Relaxed structures: amorphous SiO2/HfO2 with an oxide layer of 50% Ba and 50% Sn

Each slab has the added oxide between SiO2 below and HfO2 above. Learned potentials melted, quenched and relaxed it. DFT then relaxed only its middle, for up to 12 steps.

A slab (Ba4Hf24O108Si24Sn4), relaxed in r2SCAN:
164
Lattice="10.5 0 0 0 10.5 0 0 0 30" pbc="T T F"
O 5.676 0.878 5.338
O 5.989 3.707 5.47
O 4.788 8.552 5.554
O 7.83 5.786 5.746
O 5.156 6.067 6.101
Si 5.959 2.256 6.22
Si 6.423 5.077 6.246
O -0.001 6.681 6.193
O 2.629 6.923 6.233
Si 5.198 10.013 6.157
Si 4.192 7.309 6.46
O 2.158 2.069 6.615
O 1.403 4.589 6.61
Si 8.938 6.659 6.601
O 8.448 8.192 6.594
O 8.978 0.225 6.829
O 7.445 2.252 6.844
O 3.774 10.405 6.826
Si 1.363 6.176 6.933
O 10.113 2.678 7.136
O 6.44 9.789 7.178
O 4.737 2.256 7.32
Si 1.163 3.161 7.296
Si 3.377 1.341 7.41
Si 8.837 1.728 7.441
Si 8.029 9.513 7.386
O 6.666 4.734 7.84
O 8.926 6.031 8.111
O 4.245 7.67 8.058
O 1.363 6.406 8.561
O 6.693 7.176 8.681
Si 7.486 5.762 8.794
O 2.813 1.052 8.908
O 1.645 3.34 8.852
O 8.643 1.626 9.048
O 8.263 9.516 8.997
Si 5.213 7.354 9.298
Si 2.483 2.391 9.832
Si 8.504 0.277 10
O 4.612 5.957 9.965
Si 1.185 6.587 10.153
O 3.766 3.351 10.25
O 7.762 5.433 10.341
O 5.427 8.501 10.413
O 10.145 6.585 10.677
O 1.91 7.939 10.679
Si 3.683 4.918 10.805
O 2.078 5.367 10.836
O 7.145 0.075 10.887
O 9.784 0.158 10.973
O 1.65 2.018 11.136
Si 8.626 6.47 11.29
O 7.821 7.886 11.399
Si 6.644 9.066 11.391
Si 2.074 8.484 12.217
O 10.228 3.504 12.395
O 4.059 4.833 12.367
O 3.184 9.632 12.45
Si 0.967 2.445 12.56
Si 10.053 10.284 12.574
O 8.712 5.745 12.732
O 0.601 8.994 12.673
O 5.974 9.443 12.78
Ba 5.079 1.98 12.969
O 0.427 1.057 13.191
O 2.673 7.305 13.201
O 8.775 9.872 13.362
O 2.116 3.133 13.48
Si 9.714 4.65 13.458
Sn 2.446 5.254 13.534
O 0.497 5.563 13.86
Sn 4.432 8.966 13.92
O 6.633 2.693 14.653
O 8.951 4.018 14.712
O 4.337 0.177 14.884
O 5.557 7.753 14.915
Ba 9.359 8.021 15.001
O 3.17 5.274 15.273
Si 7.543 3.677 15.551
O 6.918 5.147 15.843
Ba 2.3 1.503 16.056
O 9.152 10.352 16.136
Ba 6.699 0.434 16.311
Sn 6.072 6.737 16.563
O 7.896 2.848 16.92
O 7.622 7.911 16.972
O 1.324 3.695 17.104
O 4.123 3.339 17.163
Hf 2.927 4.917 17.168
O 0.662 9.029 17.198
O 4.257 6.781 17.331
Si 10.073 10.235 17.403
O 0.116 1.156 17.984
O 2.17 6.487 18.584
O 2.724 1.538 18.745
O 6.111 1.572 18.746
O 6.238 6.8 18.838
O 9.646 6.926 18.827
O 6.029 9.336 18.798
O 9.291 9.623 18.757
Sn 7.748 2.973 18.937
O 6.12 4.162 18.873
O 2.746 9.155 18.945
Hf 0.96 2.872 18.965
O 9.592 3.867 18.979
Hf 0.922 7.981 19.034
Hf 4.429 8.011 19.102
Hf 7.889 7.995 19.109
Hf 4.437 2.796 19.152
O 2.72 4.058 19.158
O 8.121 1.396 20.18
Hf 2.665 0.191 20.32
Hf 6.141 0.173 20.329
Hf 6.131 5.434 20.429
Hf 9.617 5.438 20.388
Hf 9.709 0.228 20.479
O 0.857 1.372 20.53
Hf 2.493 5.509 20.494
O 4.272 6.581 20.478
O 4.403 1.279 20.611
O 7.905 6.592 20.64
O 0.828 6.643 20.726
O 0.822 9.299 20.703
O 0.856 4.088 20.813
O 7.826 4.076 20.831
O 4.462 9.285 20.843
O 7.859 9.344 20.821
O 4.499 4.038 20.883
O 2.635 5.197 22.503
O 6.132 5.2 22.503
O 9.626 5.201 22.504
O 2.634 10.447 22.504
O 6.133 10.451 22.505
O 9.626 10.452 22.505
O 2.638 2.671 22.695
O 6.138 2.674 22.701
O 9.638 2.676 22.701
O 2.639 7.922 22.696
O 6.139 7.924 22.701
O 9.637 7.926 22.701
Hf 0.888 3.788 22.987
Hf 4.388 3.789 22.988
Hf 7.886 3.791 22.99
Hf 0.888 9.038 22.988
Hf 4.389 9.038 22.989
Hf 7.887 9.041 22.992
Hf 2.638 1.202 24.087
Hf 6.138 1.203 24.09
Hf 9.637 1.205 24.09
Hf 2.638 6.451 24.086
Hf 6.138 6.452 24.089
Hf 9.637 6.454 24.089
O 0.89 2.35 24.514
O 4.386 2.35 24.515
O 7.889 2.353 24.516
O 0.885 5.159 24.456
O 4.388 5.158 24.459
O 7.883 5.161 24.462
O 0.89 7.599 24.513
O 4.387 7.6 24.515
O 7.889 7.603 24.517
O 0.885 10.409 24.457
O 4.388 10.409 24.46
O 7.883 10.412 24.465

A slab (Ba4Hf24O108Si24Sn4), relaxed in r2SCAN:
164
Lattice="10.5 0 0 0 10.5 0 0 0 29" pbc="T T F"
O 1.223 1.496 5.1
O 0.797 4.043 5.093
O 8.543 4.627 5.069
O 10.306 6.548 5.091
O 5.775 4.204 5.33
O 3.434 2.932 5.384
O 0.224 9.252 5.429
Si 10.056 5 5.573
Si 1.808 2.898 5.709
Si 1.114 0.074 5.881
Si 7.151 4.893 5.893
O 6.842 6.506 5.925
O 2.092 7.518 5.921
O 2.669 10.062 5.935
Si 0.482 7.724 5.973
O 4.549 8.046 6.231
Si 4.738 3.371 6.287
Si 3.081 8.616 6.569
Si 5.918 7.465 6.862
O 5.706 2.26 7.057
O 0.391 0.531 7.25
O 10.038 4.964 7.205
O 1.788 3.089 7.347
O 7.397 4.171 7.34
O 6.677 8.809 7.344
O 8.363 1.619 7.435
O 4.088 4.281 7.483
O 0.072 7.45 7.549
Si 7.131 2.637 7.824
Si 9.507 0.617 8.057
O 2.691 8.867 8.134
Si 2.647 4.184 8.219
O 1.87 5.605 8.209
Si 0.286 5.98 8.229
O 5.611 6.534 8.154
O 8.942 9.605 8.162
Si 7.537 9.067 8.69
O 6.609 2.421 9.296
O 7.565 7.647 9.509
O 9.888 1.176 9.563
Si 6.35 6.46 9.602
O 2.917 3.626 9.702
O 10.145 5.666 9.703
Si 2.341 8.952 9.703
O 7.121 10.332 9.741
O 6.948 5.019 10.036
O 0.939 9.722 10.041
O 2.035 7.434 10.123
Si 6.674 1.284 10.443
O 3.538 9.647 10.537
O 5.274 7.014 10.642
Si 0.485 0.662 10.696
O 1.871 1.496 10.748
O 5.223 1.08 11.116
Si 2.265 3.025 11.051
Si 10.234 4.932 11.19
O 0.796 3.717 11.254
Si 7.242 3.963 11.305
O 7.531 2.306 11.425
Ba 9.339 8.264 11.649
O 8.745 4.526 11.711
O 3.381 5.32 11.738
Si 4.49 10.255 11.713
Sn 2.19 6.836 11.948
O 5.743 9.243 11.967
O 5.84 4.088 12.14
Si 5.462 7.64 12.144
O 10.351 0.486 12.153
O 0.335 6.054 12.185
O 3.316 2.997 12.344
Si 4.301 4.339 12.624
O 3.893 7.687 12.713
O 6.666 6.964 12.891
O 1.431 8.395 12.91
O 3.736 10.479 13.132
O 8.748 9.368 13.629
Sn 10.01 0.194 14.246
O 4.386 4.732 14.192
Hf 2.794 8.99 14.171
O 8.951 1.922 14.73
O 1.454 10.433 14.858
O 4.335 7.868 15.175
Ba 7.309 7.968 15.167
Ba 3.341 2.082 15.344
O 1.857 7.346 15.455
Sn 3.575 6.098 15.553
O 9.672 6.802 15.707
O 2.417 4.553 15.939
Sn 7.537 1.204 15.98
O 5.975 10.493 15.999
O 9.067 10.217 16.092
Si 0.537 7.158 16.398
Ba 9.312 4.295 16.514
O 6.924 3.02 16.813
O 0.526 8.45 17.447
O 4.205 5.858 17.548
O 0.854 3.088 17.567
O 0.848 5.995 17.573
O 3.784 0.601 17.708
O 4.046 3.283 17.738
O 7.295 5.75 17.662
O 3.978 8.6 17.835
O 7.471 8.586 17.786
O 7.598 0.625 17.949
O 0.561 0.405 17.974
Hf 2.283 4.367 18.023
Hf 5.81 4.41 18.025
Hf 5.705 9.723 18.046
Hf 9.277 9.77 18.087
Hf 2.26 9.732 18.239
O 9.215 2.979 19.098
Hf 7.55 7.02 19.229
Hf 4.016 1.865 19.309
Hf 0.492 1.96 19.259
Hf 4.042 7.118 19.301
Hf 7.631 1.932 19.443
Hf 0.442 6.983 19.394
O 9.344 8.233 19.419
O 5.902 2.994 19.462
O 2.179 8.204 19.546
O 5.777 8.168 19.511
O 2.3 2.961 19.604
O 5.667 0.42 19.7
O 5.708 5.642 19.732
O 2.325 5.666 19.705
O 2.367 0.427 19.826
O 9.266 0.475 19.813
O 9.313 5.773 19.783
O 0.526 1.588 21.434
O 4.033 1.584 21.429
O 7.538 1.584 21.429
O 0.536 6.84 21.443
O 4.042 6.839 21.434
O 7.537 6.837 21.438
O 0.533 4.314 21.632
O 4.037 4.311 21.62
O 7.536 4.309 21.629
O 0.531 9.559 21.635
O 4.032 9.559 21.628
O 7.536 9.556 21.63
Hf 2.282 0.176 21.918
Hf 5.785 0.173 21.912
Hf 9.282 0.176 21.918
Hf 2.287 5.43 21.919
Hf 5.786 5.428 21.917
Hf 9.284 5.429 21.924
Hf 0.532 2.841 23.019
Hf 4.034 2.841 23.011
Hf 7.533 2.837 23.015
Hf 0.533 8.092 23.028
Hf 4.035 8.09 23.021
Hf 7.534 8.089 23.025
O 2.282 1.549 23.385
O 5.785 1.545 23.381
O 9.28 1.546 23.392
O 2.287 3.989 23.441
O 5.781 3.987 23.441
O 9.282 3.988 23.449
O 2.292 6.798 23.393
O 5.785 6.795 23.394
O 9.283 6.797 23.4
O 2.283 9.241 23.449
O 5.784 9.239 23.445
O 9.282 9.24 23.453

A slab (Ba4Hf24O108Si24Sn4), relaxed in r2SCAN:
164
Lattice="10.5 0 0 0 10.5 0 0 0 30" pbc="T T F"
O 5.078 5.465 5.534
O 4.267 8.167 5.481
O 4.216 2.88 5.609
O 3.462 0.288 5.723
O 9.48 2.924 5.921
O 1.594 2.156 6.003
O 6.843 3.628 5.973
O 1.657 8.867 6.12
Si 5.261 3.991 6.234
Si 5.203 6.975 6.16
Si 3.259 9.254 6.231
Si 3.172 1.799 6.28
O 6.788 7.422 6.262
O 10.28 0.239 6.356
O 8.656 5.58 6.443
Si 8.335 3.964 6.548
O 9.494 8.159 6.492
Si 0.085 1.847 6.552
Si 0.212 9.227 6.843
Si 8.275 7.118 6.924
O 4.516 6.729 7.6
O 4.916 3.97 7.846
O 3.715 9.208 7.801
O 3.427 1.845 7.891
O 8.313 3.641 8.128
O 0.013 2.103 8.153
O 8.092 7.309 8.544
O 0.502 9.185 8.461
Si 3.869 7.798 8.599
Si 4.4 2.756 8.82
Si 9.313 2.744 9.022
O 2.362 7.375 9.027
O 5.733 1.923 9.214
O 8.339 1.478 9.36
Si 1.009 8.092 9.519
O 10.325 7.006 9.846
Si 8.714 7.129 10.027
O 4.677 7.908 10
Si 6.928 1.387 10.094
O 3.953 3.477 10.155
O 6.664 10.345 10.424
O 9.879 3.188 10.47
O 1.826 5.147 10.614
O 8.353 8.434 10.901
O 1.235 8.84 10.92
Si 2.688 3.92 11.04
O 8.193 5.899 10.977
O 1.85 2.525 11.072
O 10.434 0.675 11.38
Si 0.316 2.256 11.444
O 6.958 2.212 11.487
Si 4.848 7.596 11.595
Si 7.262 9.403 11.571
O 5.686 6.199 11.723
Si 0.92 10.021 12.015
O 5.928 8.709 12.175
Si 7.161 5.841 12.254
O 2.24 0.215 12.489
Ba 1.357 6.519 12.536
O 3.293 4.304 12.553
O 3.61 7.716 12.577
O 7.964 10.189 12.777
Si 6.712 2.806 12.93
O 7.07 4.382 12.941
O 0.11 2.774 12.975
O 0.198 9.135 13.232
O 5.127 2.542 13.381
O 7.693 6.837 13.44
Ba 4.112 10.206 13.787
Si 3.849 3.518 13.861
O 7.705 2.206 14.075
O 2.502 2.663 14.331
Si 0.917 3.087 14.324
Sn 7.871 0.263 14.604
O 0.697 4.711 14.553
O 4.388 4.381 15.08
Si 7.606 7.167 15.052
Hf 0.282 8.928 15.197
O 7.036 8.717 15.287
O 1.856 10.073 15.382
O 1.419 7.158 15.535
O 9.252 7.152 15.518
O 6.227 0.674 15.609
O 0.178 2.438 15.591
O 6.695 6.134 15.843
O 9.347 10.273 15.822
Sn 0.161 5.775 16.142
Ba 6.585 3.603 16.273
Ba 4.092 6.463 16.41
O 4.147 9.377 16.565
Hf 6.048 9.754 16.994
O 0.531 8.905 17.34
Hf 2.363 9.96 17.272
O 9.36 4.612 17.392
Hf 0.025 2.772 17.499
O 1.496 4.368 17.494
O 0.808 0.926 17.877
O 7.751 9.348 17.956
O 8.858 1.657 18.199
Hf 9.63 10.032 18.241
O 6.056 0.992 18.286
O 5.649 8.024 18.346
O 3.154 1.091 18.365
O 2.604 8.341 18.611
O 7.071 4.757 18.711
O 3.998 4.899 18.831
O 9.474 8.198 19.245
Hf 8.954 4.928 19.447
O 0.59 3.082 19.504
Hf 2.09 4.679 19.52
O 0.378 5.943 19.526
Hf 7.5 1.532 19.691
Hf 7.351 8.314 19.731
Sn 4.587 1.095 19.771
Hf 1.588 1.26 19.846
Hf 0.924 7.959 19.849
Hf 4.27 8.19 19.841
O 0.521 10.033 19.921
Sn 5.612 4.801 20.042
O 5.733 2.734 20.14
O 5.562 9.772 20.195
O 8.239 10.232 20.292
O 2.994 2.85 20.372
O 8.463 3.181 20.376
O 8.182 6.488 20.383
O 2.729 6.649 20.399
O 3.103 10.242 20.43
O 5.497 6.731 20.508
O 1.681 1.309 21.979
O 6.93 1.306 21.979
O 1.681 4.807 21.98
O 6.928 4.808 21.98
O 1.68 8.308 21.978
O 6.931 8.304 21.978
O 4.208 1.308 22.18
O 9.46 1.305 22.178
O 4.208 4.811 22.179
O 9.458 4.802 22.18
O 4.209 8.309 22.177
O 9.459 8.306 22.176
Hf 3.098 3.059 22.463
Hf 8.347 3.054 22.464
Hf 3.097 6.56 22.464
Hf 8.348 6.555 22.463
Hf 3.098 10.057 22.463
Hf 8.349 10.056 22.463
Hf 0.436 1.304 23.566
Hf 5.683 1.306 23.566
Hf 0.434 4.803 23.566
Hf 5.683 4.808 23.567
Hf 0.433 8.304 23.565
Hf 5.686 8.306 23.565
O 1.732 3.055 23.936
O 6.978 3.056 23.935
O 1.732 6.558 23.937
O 6.982 6.559 23.938
O 1.732 10.056 23.936
O 6.98 10.059 23.935
O 4.538 3.06 23.991
O 9.79 3.053 23.991
O 4.541 6.56 23.99
O 9.791 6.554 23.988
O 4.54 10.056 23.99
O 9.79 10.054 23.99

A slab (Ba4Hf24O108Si24Sn4), relaxed in r2SCAN:
164
Lattice="10.5 0 0 0 10.5 0 0 0 30" pbc="T T F"
O 6.141 0.869 5.49
O 4.824 8.987 5.611
O 6.362 3.542 5.717
O 5.346 5.989 5.668
O 8.602 1.873 5.777
O 3.577 0.885 6.111
Si 7.016 2.098 6.117
Si 4.957 0.007 6.218
O 10.083 3.88 6.24
O 0.947 1.643 6.251
O 1.465 5.712 6.345
O 9.335 6.486 6.301
Si 5.143 7.518 6.278
Si 9.977 2.309 6.586
Si 5.979 4.816 6.647
Si 10.425 5.354 6.796
O 6.708 7.78 6.758
Si 2.174 0.802 6.931
O 1.809 9.721 6.903
O 3.753 7.246 7.141
Si 7.979 6.825 7.176
O 7.331 5.355 7.366
Si 2.366 6.455 7.495
O 6.782 2.084 7.73
O 5.356 10.391 7.816
O 5.014 4.557 7.927
O 1.222 7.476 8.04
O 9.706 1.882 8.132
Si 1.21 9.049 8.25
O 10.347 5.186 8.412
O 2.41 1.189 8.527
O 8.545 7.534 8.496
O 10.334 9.829 8.526
Si 6.513 0.741 8.587
O 2.702 5.34 8.622
O 7.905 10.429 8.605
Si 9.359 0.531 8.967
Si 4.13 4.897 9.243
O 2.135 9.431 9.535
Si 2.327 0.486 9.95
O 5.9 1.125 9.989
Si 10.381 5.072 10.047
O 3.883 3.526 10.098
Si 8.996 7.547 10.057
O 4.955 5.865 10.264
O 9.051 5.957 10.513
O 0.001 8.053 10.537
O 9.028 0.663 10.577
O 1.029 1.15 10.659
O 10.415 3.566 10.666
O 3.582 0.811 10.824
O 1.119 5.79 10.841
O 7.995 8.571 10.868
O 2.733 7.772 11.339
Si 5.173 0.611 11.396
Si 1.181 7.302 11.424
Si 8.171 10.11 11.525
Si 0.763 2.451 11.594
Si 3.792 3.179 11.693
Si 5.33 5.67 11.878
O 4.768 9.563 11.894
O 6.798 0.324 12.019
O 2.228 2.967 12.101
O 4.929 2.081 12.26
O 6.816 5.308 12.299
Si 3.923 8.288 12.335
O 4.269 4.552 12.449
Ba 7.676 2.898 12.584
O 5.008 7.11 12.579
O 10.288 2.133 12.827
O 8.978 9.835 12.864
O 0.811 7.453 13.02
O 1.075 10.05 13.608
Ba 7.995 7.452 13.712
O 3.185 8.508 13.772
Si 1.545 8.583 14.011
Sn 9.918 0.596 14.173
O 8.328 1.645 14.797
O 9.402 9.275 15.389
O 1.416 8.26 15.587
O 0.77 1.166 15.691
O 6.677 8.152 15.726
Ba 4.231 2.17 16.35
O 9.525 3.362 16.45
O 6.472 0.656 16.483
Ba 4.18 8.34 16.544
Sn 7.693 9.584 16.578
O 6.351 3.612 16.694
Hf 0.633 9.803 16.683
Hf 7.878 2.211 16.83
O 2.218 3.949 16.959
Hf 0.681 2.7 17.066
O 9.28 0.395 17.184
O 2.549 10.31 17.188
Sn 6.272 4.739 18.415
O 3.456 6.808 18.484
O 8.066 3.756 18.575
O 4.333 4.325 18.613
O 7.795 9.064 18.591
O 0.35 9.164 18.555
O 0.709 1.335 18.733
Hf 2.342 5.112 18.727
O 7.613 6.257 18.739
O 7.777 1.353 18.826
O 3.985 1.655 18.795
O 0.453 3.897 18.772
O 0.495 6.383 18.807
O 4.378 9.327 19.129
Hf 9.305 0.005 19.236
Hf 2.801 0.081 19.181
Sn 9.411 5.147 19.255
Hf 3.892 7.754 20.245
Hf 7.666 7.779 20.22
Hf 4.327 2.825 20.343
O 2.444 3.816 20.301
O 6.118 3.962 20.3
Hf 0.593 7.87 20.286
Hf 0.705 2.631 20.416
Hf 7.655 2.579 20.404
O 2.217 9.052 20.456
O 9.328 9.025 20.632
O 5.813 7.076 20.673
O 2.346 1.313 20.846
O 9.449 1.282 20.826
O 9.409 3.803 20.765
O 2.259 6.516 20.79
O 9.266 6.553 20.758
O 5.871 1.505 20.891
O 0.598 2.515 22.476
O 4.092 2.517 22.474
O 7.6 2.514 22.473
O 0.597 7.764 22.471
O 4.092 7.766 22.471
O 7.6 7.765 22.468
O 0.603 5.237 22.667
O 4.099 5.24 22.666
O 7.602 5.238 22.66
O 0.601 10.488 22.666
O 4.1 10.492 22.665
O 7.601 10.489 22.667
Hf 2.35 1.109 22.958
Hf 5.851 1.107 22.957
Hf 9.352 1.106 22.958
Hf 2.35 6.357 22.957
Hf 5.852 6.356 22.952
Hf 9.352 6.355 22.954
Hf 0.601 3.771 24.06
Hf 4.1 3.774 24.057
Hf 7.602 3.772 24.053
Hf 0.6 9.02 24.056
Hf 4.099 9.023 24.055
Hf 7.601 9.019 24.054
O 2.349 2.481 24.43
O 5.849 2.482 24.425
O 9.351 2.479 24.429
O 2.348 7.731 24.426
O 5.85 7.73 24.42
O 9.35 7.728 24.423
O 2.353 4.923 24.487
O 5.853 4.922 24.481
O 9.349 4.922 24.483
O 2.351 10.172 24.485
O 5.85 10.171 24.483
O 9.351 10.169 24.485

A slab (Ba4Hf24O108Si24Sn4), relaxed in r2SCAN:
164
Lattice="10.5 0 0 0 10.5 0 0 0 30" pbc="T T F"
O 1.266 4.502 5.46
O 9.204 5.132 5.637
O 0.423 7.21 5.569
O 2.024 1.841 5.786
O 6.231 4.824 5.825
O 7.524 7.031 5.894
O 1.295 9.807 5.854
Si 0.225 5.643 6.025
O 9.134 9.117 6.008
O 6.347 9.361 5.975
O 3.734 3.728 6.169
Si 7.704 5.474 6.232
Si 2.143 3.384 6.289
Si 0.193 8.676 6.294
O 3.873 10.435 6.377
Si 2.305 0.413 6.519
Si 7.675 8.526 6.455
Si 4.957 4.532 6.854
Si 5.14 9.681 7.051
O 4.251 5.845 7.492
O 0.579 5.734 7.619
O 1.551 3.405 7.831
O 7.866 5.01 7.78
O 4.654 8.32 7.79
O 0.396 8.59 7.885
O 2.048 0.667 8.103
O 5.615 3.677 8.071
O 7.579 8.41 8.081
O 5.914 10.472 8.252
O 7.849 2.363 8.52
Si 7.139 3.821 8.6
Si 4.088 7.032 8.58
Si 1.022 4.642 8.743
O 2.556 7.418 8.93
Si 7.001 9.549 9.075
Si 1.189 8.236 9.233
O 8.232 0.013 9.498
Si 2.191 0.437 9.703
O 2.354 4.841 9.72
O 5.037 6.555 9.756
Si 7.795 1.503 9.922
O 10.307 4.74 9.859
O 3.771 0.25 10.054
O 6.768 4.423 10.115
O 1.467 9.56 10.074
O 3.923 2.747 10.178
O 0.431 7.28 10.249
O 6.238 1.443 10.35
O 8.485 6.665 10.438
O 6.621 8.702 10.41
Si 4.692 1.418 10.701
O 1.465 1.536 10.663
Si 5.676 5.463 10.748
Si 3.17 4.008 10.845
Si 9.978 6.103 10.752
O 8.679 2.11 11.082
Si 7.429 7.586 11.279
O 4.405 4.82 11.525
O 6.4 6.419 11.837
O 2.193 3.574 12.065
Si 1.409 2.138 12.188
O 4.683 1.25 12.29
O 10.257 5.932 12.357
O 8.127 8.15 12.565
Si 8.843 2.047 12.73
O 10.473 2.278 12.838
O 8.425 0.596 13.291
O 2.263 1.248 13.253
O 7.994 3.133 13.491
O 0.16 9.145 13.55
Si 3.83 0.946 13.607
Sn 0.365 7.219 13.79
Ba 7.603 5.444 14.066
Sn 8.6 9.307 14.089
O 3.867 9.971 14.185
O 4.413 1.972 14.732
O 9.238 7.293 14.91
O 6.667 9.389 14.87
O 4.89 6.921 15.021
O 1.677 6.625 15.087
Sn 3.901 3.785 15.426
Hf 4.912 8.779 15.453
Ba 1.034 0.226 15.687
O 2.087 3.199 15.747
O 5.732 4.247 15.747
Ba 7.212 1.396 15.912
O 9.678 2.046 16.01
O 9.042 9.794 15.97
O 7.42 6.539 16.508
O 3.08 8.963 16.643
Hf 5.572 6.075 16.795
O 3.434 5.218 16.87
Hf 1.998 7.258 17.033
Hf 8.861 7.96 16.977
O 0.394 8.276 17.234
Si 9.909 2.472 17.506
Sn 1.697 4.001 17.541
O 5.324 8.106 17.451
O 9.953 4.111 17.697
O 1.01 2.089 17.969
O 5.018 0.533 18.151
O 1.204 5.761 18.296
O 7.875 9.013 18.434
O 8.914 1.721 18.539
Hf 3.808 9.399 18.584
O 5.853 5.9 18.74
O 9.082 6.835 18.661
O 2.796 7.548 19.012
O 2.219 0.017 19.088
O 2.712 3.77 19.302
Hf 6.596 7.824 19.317
O 5.661 3.013 19.631
Hf 9.677 5.244 19.609
Hf 5.621 1.089 19.977
Hf 1.994 1.814 19.98
O 5.29 9.147 19.961
O 8.087 4.067 20.081
Hf 2.387 5.714 20.131
Ba 10.495 8.991 20.119
O 0.261 3.557 20.216
Hf 9.114 2.328 20.448
Hf 6.052 4.784 20.383
O 0.317 1.079 20.803
O 7.494 1.16 20.826
O 3.82 1.313 20.799
O 4.196 5.881 20.817
O 0.541 6.356 20.768
O 7.294 6.521 20.782
O 2.234 4.936 22.457
O 5.738 4.928 22.46
O 9.234 4.931 22.457
O 2.229 10.182 22.457
O 5.735 10.179 22.462
O 9.226 10.182 22.46
O 2.232 7.459 22.643
O 9.229 7.456 22.647
O 2.234 2.206 22.659
O 5.735 2.203 22.666
O 9.232 2.207 22.661
O 5.731 7.452 22.651
Hf 0.481 1.092 22.946
Hf 0.481 6.341 22.935
Hf 3.98 6.339 22.941
Hf 7.481 6.337 22.941
Hf 3.982 1.092 22.953
Hf 7.483 1.089 22.954
Hf 2.235 3.678 24.043
Hf 5.736 3.674 24.047
Hf 9.236 3.677 24.045
Hf 2.231 8.922 24.036
Hf 5.732 8.92 24.041
Hf 9.23 8.921 24.039
O 0.483 4.967 24.408
O 3.982 4.965 24.413
O 7.486 4.965 24.415
O 0.477 10.211 24.411
O 3.977 10.21 24.415
O 7.48 10.209 24.421
O 0.485 2.526 24.474
O 3.984 2.526 24.479
O 7.486 2.524 24.482
O 0.482 7.771 24.463
O 3.979 7.77 24.467
O 7.481 7.768 24.467

A slab (Ba4Hf24O108Si24Sn4), relaxed in r2SCAN:
164
Lattice="10.5 0 0 0 10.5 0 0 0 30" pbc="T T F"
O 4.432 2.27 5.406
O 1.666 3.479 5.522
O 6.175 0.134 5.691
O 9.395 3.806 5.75
O 7.003 2.709 5.823
Si 5.783 1.675 6.133
Si 3.135 2.977 6.139
O 8.606 9.774 6.074
O 6.801 7.912 6.347
O 7.207 5.324 6.365
O 0.163 8.031 6.397
Si 0.353 3.848 6.474
Si 7.929 3.869 6.476
Si 7.053 9.508 6.517
O 0.58 0.2 6.631
O 3.737 4.37 6.704
Si 10.016 9.482 6.814
O 2.503 6.864 6.85
O 2.725 1.775 7.144
O 0.433 5.36 7.091
Si 6.63 6.561 7.252
Si 0.928 6.899 7.303
Si 3.577 5.791 7.449
O 5.041 6.431 7.541
Si 1.262 1.297 7.634
O 0.365 2.667 7.621
O 5.627 1.62 7.767
O 8.175 3.65 8.063
O 6.676 9.743 8.09
O 9.646 9.429 8.382
O 7.392 6.573 8.697
Si 6.426 0.661 8.825
O 2.892 5.455 8.881
O 0.65 7.372 8.859
O 1.536 0.612 9.062
O 7.923 1.244 9.087
Si 8.256 2.798 9.38
Si 10.222 8.49 9.573
O 9.732 2.834 9.994
Si 7.834 6.641 10.249
O 5.976 0.651 10.402
O 8.947 7.838 10.361
Si 3.066 5.851 10.464
Si 1.516 0.159 10.644
O 7.112 3.061 10.565
O 4.06 7.163 10.595
O 0.494 9.351 10.679
O 8.542 5.324 10.885
O 3.876 4.588 11.168
O 6.617 7.083 11.212
Si 6.943 1.625 11.341
O 1.726 6.117 11.339
O 2.901 10.448 11.314
Si 9.851 2.121 11.443
O 8.523 1.135 11.571
O 0.683 1.272 11.56
Si 5.098 7.422 11.832
Si 8.917 4.78 12.4
O 9.758 3.372 12.46
Ba 7.979 9.164 12.639
O 5.275 8.76 12.656
O 6.364 1.525 12.826
Si 4.075 4.76 12.776
O 4.694 6.269 12.957
O 9.86 5.849 13.148
O 7.569 4.53 13.218
Sn 1.307 5.96 13.321
O 5.096 3.744 13.477
O 2.668 4.537 13.532
Ba 3.71 0.495 13.552
O 8.566 1.024 14.242
Si 6.417 4.19 14.343
Si 6.958 1.32 14.411
O 1.771 7.52 14.389
O 8.854 8.238 14.61
O 6.095 0.112 14.922
O 1.326 1.718 14.858
O 6.869 2.799 15.1
O 6.345 5.391 15.347
Ba 5.489 7.887 15.428
Sn 10.066 1.146 15.512
O 1.062 5.157 15.551
Sn 1.661 3.325 16.242
Si 9.015 8.564 16.156
Sn 1.635 6.979 16.348
Ba 8.719 5.303 16.431
O 9.629 10.051 16.46
O 3.445 2.747 16.657
O 10.192 2.742 16.675
O 10.271 7.628 16.803
O 3.357 7.761 16.769
O 7.617 8.04 16.834
O 1.511 3.9 18.251
O 1.619 6.518 18.401
O 5.28 9.088 18.512
O 1.664 1.402 18.616
O 5.303 1.354 18.614
O 5.348 3.837 18.574
O 8.613 3.86 18.572
O 5.314 6.611 18.617
O 1.721 9.026 18.645
O 8.675 1.366 18.668
Hf 3.622 2.593 18.723
O 8.752 6.534 18.718
O 8.811 9.054 18.767
Hf 10.4 2.593 18.93
Hf 3.587 7.945 18.864
Hf 7.026 7.933 18.937
Hf 6.963 2.642 19.068
Hf 10.487 7.956 19.07
Hf 1.705 5.22 20.032
Hf 1.768 0.012 20.111
O 3.397 4.101 20.113
Hf 5.222 5.243 20.085
Hf 5.236 10.482 20.116
Hf 8.696 5.206 20.19
Hf 8.751 10.493 20.178
O 10.496 4.087 20.315
O 3.524 9.37 20.342
O 6.971 9.369 20.39
O 3.504 1.389 20.514
O 6.962 4.084 20.49
O 3.414 6.615 20.48
O 0.035 9.398 20.499
O 6.973 1.378 20.632
O 10.458 1.396 20.587
O 0.061 6.619 20.595
O 6.991 6.62 20.588
O 1.735 0.23 22.256
O 5.237 0.233 22.255
O 8.743 0.229 22.256
O 1.734 5.479 22.256
O 5.233 5.482 22.255
O 8.743 5.481 22.256
O 5.231 2.761 22.448
O 1.735 2.758 22.452
O 8.732 2.758 22.453
O 1.731 8.008 22.455
O 5.231 8.009 22.452
O 8.729 8.007 22.454
Hf 3.483 1.646 22.739
Hf 6.981 1.648 22.74
Hf 10.483 1.645 22.739
Hf 3.48 6.897 22.741
Hf 6.979 6.896 22.742
Hf 10.481 6.895 22.742
Hf 1.734 4.231 23.841
Hf 5.232 4.232 23.839
Hf 8.735 4.231 23.84
Hf 1.732 9.482 23.841
Hf 5.232 9.482 23.84
Hf 8.732 9.481 23.841
O 3.482 0.277 24.212
O 6.984 0.276 24.21
O 10.484 0.275 24.213
O 3.482 5.527 24.213
O 6.983 5.525 24.211
O 10.485 5.526 24.216
O 3.484 3.086 24.265
O 6.98 3.087 24.265
O 10.484 3.085 24.263
O 3.483 8.337 24.266
O 6.978 8.335 24.268
O 10.48 8.335 24.266
